Relaxed structures: Pnma SnS(100) on Pnma SnSe(100)

6 cells of SnS(100) on 6 of SnSe(100), with [012] along [012]; the film is strained by +4.1% and +3.8% in the plane and −2.8% along its normal. The learned potential PET-MAD placed the film on the substrate, for up to three pairs of terminations. DFT then relaxed up to 6 Å on each side of the interface, with the rest of the substrate held and the rest of the film rigid, and the same atoms of each slab alone.

The interface (48 S, 48 Se and 96 Sn atoms), relaxed in r2SCAN+rVV10:
192
Lattice="4.1122 9.2161 0 -12.3366 0 0 0 0 56" pbc="T T F"
Sn -9.268 4.126 6.639
Sn -5.156 4.126 6.639
Sn -1.044 4.126 6.639
Sn -5.156 8.734 6.639
Sn -1.044 8.734 6.639
Sn 3.068 8.734 6.639
Se -7.212 2.27 6.945
Se -3.1 2.27 6.945
Se 1.012 2.27 6.945
Se -7.212 6.878 6.945
Se -3.1 6.878 6.945
Se 1.012 6.878 6.945
Se -9.27 4.575 9.342
Se -5.158 4.575 9.342
Se -1.045 4.575 9.342
Se -5.158 9.184 9.342
Se -1.045 9.184 9.342
Se 3.067 9.184 9.342
Sn -11.327 1.81 9.644
Sn -7.215 1.81 9.644
Sn -3.103 1.81 9.644
Sn -7.215 6.418 9.644
Sn -3.103 6.418 9.644
Sn 1.01 6.418 9.644
Sn -9.252 2.869 12.403
Sn -5.14 2.869 12.403
Sn -1.028 2.869 12.403
Sn -5.14 7.477 12.403
Sn -1.028 7.477 12.403
Sn 3.084 7.477 12.403
Se -11.309 0.089 12.739
Se -7.196 0.089 12.739
Se -3.084 0.089 12.739
Se -7.196 4.697 12.739
Se -3.084 4.697 12.739
Se 1.028 4.697 12.739
Se -9.252 2.393 15.128
Se -5.14 2.393 15.128
Se -1.028 2.393 15.128
Se -5.14 7.001 15.128
Se -1.028 7.001 15.128
Se 3.084 7.001 15.128
Sn -11.309 0.565 15.464
Sn -7.196 0.565 15.464
Sn -3.084 0.565 15.464
Sn -7.196 5.173 15.464
Sn -3.084 5.173 15.464
Sn 1.028 5.173 15.464
Sn -9.252 4.043 18.146
Sn -5.14 4.043 18.146
Sn -1.028 4.043 18.146
Sn -5.14 8.651 18.146
Sn -1.028 8.651 18.146
Sn 3.084 8.651 18.146
Se -11.309 2.216 18.482
Se -7.196 2.216 18.482
Se -3.084 2.216 18.482
Se -7.196 6.824 18.482
Se -3.084 6.824 18.482
Se 1.028 6.824 18.482
Se -9.252 4.519 20.871
Se -5.14 4.519 20.871
Se -1.028 4.519 20.871
Se -5.14 9.128 20.871
Se -1.028 9.128 20.871
Se 3.084 9.128 20.871
Sn -11.309 1.739 21.207
Sn -7.196 1.739 21.207
Sn -3.084 1.739 21.207
Sn -7.196 6.347 21.207
Sn -3.084 6.347 21.207
Sn 1.028 6.347 21.207
Sn -1.002 7.438 23.896
Sn -9.23 2.81 23.994
Sn -5.124 2.822 23.981
Sn -1.022 2.796 23.996
Sn -5.14 7.409 23.954
Sn 3.1 7.411 23.982
Se -11.299 0.051 24.245
Se -7.192 0.05 24.156
Se -3.066 0.056 24.255
Se 1.041 4.646 24.276
Se -7.186 4.663 24.282
Se -3.071 4.663 24.295
Se -1.014 6.997 26.624
Se -9.224 2.328 26.712
Se -5.132 2.362 26.684
Se -1.016 2.358 26.702
Se -5.119 6.994 26.686
Se 3.095 6.972 26.698
Sn -11.292 0.477 26.947
Sn -7.155 0.46 26.857
Sn 1.033 5.127 26.948
Sn -3.083 0.487 26.967
Sn -7.179 5.109 26.994
Sn -3.057 5.151 26.971
Sn -1.246 0.629 30.146
Sn -10.201 3.657 30.136
Sn -4.009 3.695 30.114
Sn -6.727 6.801 30.13
Sn -7.494 0.611 30.207
Sn -0.625 6.73 30.157
S -4.856 0.184 30.431
S 2.02 6.33 30.45
S -10.949 0.231 30.498
S -7.558 3.267 30.457
S -1.379 3.277 30.471
S -4.117 6.37 30.471
S -1.747 0.193 32.648
S -7.22 6.347 32.638
S -7.9 0.198 32.744
S -10.647 3.277 32.685
S -4.478 3.27 32.655
S -1.058 6.34 32.699
Sn -4.371 0.618 32.979
Sn -7.097 3.693 32.994
Sn -0.937 3.683 33.021
Sn -3.676 6.75 33.033
Sn 2.488 6.748 32.98
Sn -10.52 0.636 33.065
Sn -6.683 1.305 35.541
Sn -0.514 1.305 35.541
Sn -9.424 4.377 35.541
Sn -3.256 4.377 35.541
Sn -5.997 7.449 35.541
Sn 0.171 7.449 35.541
S -9.298 1.723 35.896
S -3.13 1.723 35.896
S -5.871 4.795 35.896
S 0.297 4.795 35.896
S -8.613 7.867 35.896
S -2.444 7.867 35.896
S -6.212 1.722 38.099
S -0.044 1.722 38.099
S -8.954 4.794 38.099
S -2.786 4.794 38.099
S -5.527 7.866 38.099
S 0.641 7.866 38.099
Sn -9.768 1.303 38.456
Sn -3.599 1.303 38.456
Sn -6.341 4.375 38.456
Sn -0.172 4.375 38.456
Sn -2.914 7.447 38.456
Sn 3.254 7.447 38.456
Sn -7.446 0.625 40.967
Sn -1.277 0.625 40.967
Sn -10.187 3.697 40.967
Sn -4.019 3.697 40.967
Sn -6.76 6.769 40.967
Sn -0.592 6.769 40.967
S -11.004 0.208 41.324
S -4.835 0.208 41.324
S -7.577 3.281 41.324
S -1.409 3.281 41.324
S -4.15 6.353 41.324
S 2.018 6.353 41.324
S -7.916 0.208 43.524
S -1.748 0.208 43.524
S -10.658 3.28 43.524
S -4.489 3.28 43.524
S -7.231 6.352 43.524
S -1.063 6.352 43.524
Sn -10.528 0.627 43.88
Sn -4.36 0.627 43.88
Sn -7.102 3.699 43.88
Sn -0.933 3.699 43.88
Sn -3.675 6.771 43.88
Sn 2.494 6.771 43.88
Sn -6.639 1.361 46.448
Sn -0.471 1.361 46.448
Sn -9.38 4.433 46.448
Sn -3.212 4.433 46.448
Sn -5.954 7.505 46.448
Sn 0.215 7.505 46.448
S -9.263 1.777 46.788
S -3.095 1.777 46.788
S -5.837 4.85 46.788
S 0.332 4.85 46.788
S -8.578 7.922 46.788
S -2.41 7.922 46.788
S -6.175 1.785 48.966
S -0.006 1.785 48.966
S -8.916 4.857 48.966
S -2.748 4.857 48.966
S -5.489 7.929 48.966
S 0.679 7.929 48.966
Sn -9.709 1.374 49.31
Sn -3.54 1.374 49.31
Sn -6.282 4.446 49.31
Sn -0.114 4.446 49.31
Sn -2.855 7.518 49.31
Sn 3.313 7.518 49.31

The strained slab of Pnma SnS(100) alone (48 S and 48 Sn atoms), relaxed in r2SCAN+rVV10:
96
Lattice="4.1122 9.2161 0 -12.3366 0 0 0 0 33.6" pbc="T T F"
Sn -7.47 0.583 7.203
Sn -1.305 0.585 7.202
Sn -10.211 3.656 7.201
Sn -4.042 3.658 7.2
Sn -6.787 6.729 7.202
Sn -0.618 6.73 7.204
S -11.01 0.174 7.546
S -4.838 0.176 7.54
S -7.581 3.244 7.544
S -1.412 3.246 7.544
S -4.156 6.316 7.545
S 2.016 6.317 7.541
S -7.92 0.181 9.723
S -1.753 0.183 9.721
S -10.66 3.253 9.721
S -4.493 3.254 9.718
S -7.232 6.327 9.721
S -1.067 6.328 9.724
Sn -10.544 0.597 10.065
Sn -4.378 0.6 10.063
Sn -7.117 3.668 10.064
Sn -0.95 3.67 10.062
Sn -3.691 6.742 10.064
Sn 2.481 6.742 10.061
Sn -6.662 1.326 12.631
Sn -0.494 1.326 12.631
Sn -9.404 4.398 12.631
Sn -3.235 4.398 12.631
Sn -5.977 7.47 12.631
Sn 0.191 7.47 12.631
S -9.278 1.744 12.987
S -3.11 1.744 12.987
S -5.851 4.816 12.987
S 0.317 4.816 12.987
S -8.592 7.888 12.987
S -2.424 7.888 12.987
S -6.192 1.742 15.19
S -0.024 1.742 15.19
S -8.934 4.814 15.19
S -2.765 4.814 15.19
S -5.507 7.886 15.19
S 0.661 7.886 15.19
Sn -9.747 1.324 15.546
Sn -3.579 1.324 15.546
Sn -6.32 4.396 15.546
Sn -0.152 4.396 15.546
Sn -2.894 7.468 15.546
Sn 3.275 7.468 15.546
Sn -7.425 0.646 18.057
Sn -1.257 0.646 18.057
Sn -10.167 3.718 18.057
Sn -3.999 3.718 18.057
Sn -6.74 6.79 18.057
Sn -0.572 6.79 18.057
S -10.983 0.229 18.414
S -4.815 0.229 18.414
S -7.557 3.301 18.414
S -1.388 3.301 18.414
S -4.13 6.373 18.414
S 2.038 6.373 18.414
S -7.896 0.228 20.614
S -1.728 0.228 20.614
S -10.638 3.3 20.614
S -4.469 3.3 20.614
S -7.211 6.372 20.614
S -1.042 6.372 20.614
Sn -10.508 0.648 20.97
Sn -4.34 0.648 20.97
Sn -7.081 3.72 20.97
Sn -0.913 3.72 20.97
Sn -3.654 6.792 20.97
Sn 2.514 6.792 20.97
Sn -6.619 1.382 23.539
Sn -0.45 1.382 23.539
Sn -9.36 4.454 23.539
Sn -3.192 4.454 23.539
Sn -5.933 7.526 23.539
Sn 0.235 7.526 23.539
S -9.243 1.798 23.879
S -3.075 1.798 23.879
S -5.816 4.87 23.879
S 0.352 4.87 23.879
S -8.558 7.942 23.879
S -2.389 7.942 23.879
S -6.154 1.806 26.057
S 0.014 1.806 26.057
S -8.896 4.878 26.057
S -2.727 4.878 26.057
S -5.469 7.95 26.057
S 0.699 7.95 26.057
Sn -9.688 1.395 26.4
Sn -3.52 1.395 26.4
Sn -6.261 4.467 26.4
Sn -0.093 4.467 26.4
Sn -2.835 7.539 26.4
Sn 3.334 7.539 26.4
